Relaxed crystal structures

Bi3Mn4O12(NO3) (P312), relaxed in r2SCAN+U+rVV10:
{"group": "P312", "cell": {"a": 4.961, "c": 13.038}, "sites": [["Bi", "1a", 0, 0, 0], ["Bi", "2g", 0, 0, 0.3565], ["Mn", "2h", "1/3", "2/3", 0.1862], ["Mn", "2i", "2/3", "1/3", 0.1866], ["N", "1d", "1/3", "2/3", 0.5], ["O", "3k", 0.4793, 0.5207, 0.5], ["O", "6l", 0.0008, 0.3634, 0.7297], ["O", "6l", 0.3762, 0.0003, 0.1093]]}

SrMnO3 (Pm-3m), relaxed in r2SCAN+U+rVV10:
{"group": "Pm-3m", "cell": {"a": 3.787}, "sites": [["Sr", "1b", 0.5, 0.5, 0.5], ["Mn", "1a", 0, 0, 0], ["O", "3d", 0.5, 0, 0]]}

Sr2Mn2O5 (Pbam), relaxed in r2SCAN+U+rVV10:
{"group": "Pbam", "cell": {"a": 5.489, "b": 10.716, "c": 3.807}, "sites": [["Sr", "4g", 0.2912, 0.3638, 0], ["Mn", "4h", 0.2655, 0.12, 0.5], ["O", "2b", 0, 0, 0.5], ["O", "4g", 0.2908, 0.1037, 0], ["O", "4h", 0.0343, 0.2723, 0.5]]}

Ca2MnFeO5 (Pnma), relaxed in r2SCAN+U+rVV10:
{"group": "Pnma", "cell": {"a": 5.262, "b": 15.396, "c": 5.407}, "sites": [["Ca", "8d", 0.4778, 0.1107, 0.0191], ["Mn", "4a", 0, 0, 0], ["Fe", "4c", 0.9459, 0.25, 0.9407], ["O", "8d", 0.273, 0.9857, 0.2262], ["O", "8d", 0.028, 0.1422, 0.0677], ["O", "4c", 0.5858, 0.25, 0.8867]]}

MnTcO3 (R3c), relaxed in r2SCAN+U+rVV10:
{"group": "R3c", "cell": {"a": 5.278, "c": 13.632}, "sites": [["Mn", "6a", 0, 0, 0.295], ["Tc", "6a", 0, 0, 0.0121], ["O", "18b", 0.0498, 0.344, 0.088]]}

SrMnO3 (P63/mmc), relaxed in r2SCAN+U+rVV10:
{"group": "P6_3/mmc", "cell": {"a": 5.426, "c": 9.047}, "sites": [["Sr", "2a", 0, 0, 0], ["Sr", "2c", "1/3", "2/3", 0.25], ["Mn", "4f", "1/3", "2/3", 0.6131], ["O", "6g", 0.5, 0, 0], ["O", "6h", 0.8197, 0.6394, 0.25]]}

MnTcO3 (R-3), relaxed in r2SCAN+U+rVV10:
{"group": "R-3", "cell": {"a": 5.242, "c": 14.122}, "sites": [["Mn", "6c", 0, 0, 0.3624], ["Tc", "6c", 0, 0, 0.1564], ["O", "18f", 0.3133, 0.0161, 0.2456]]}
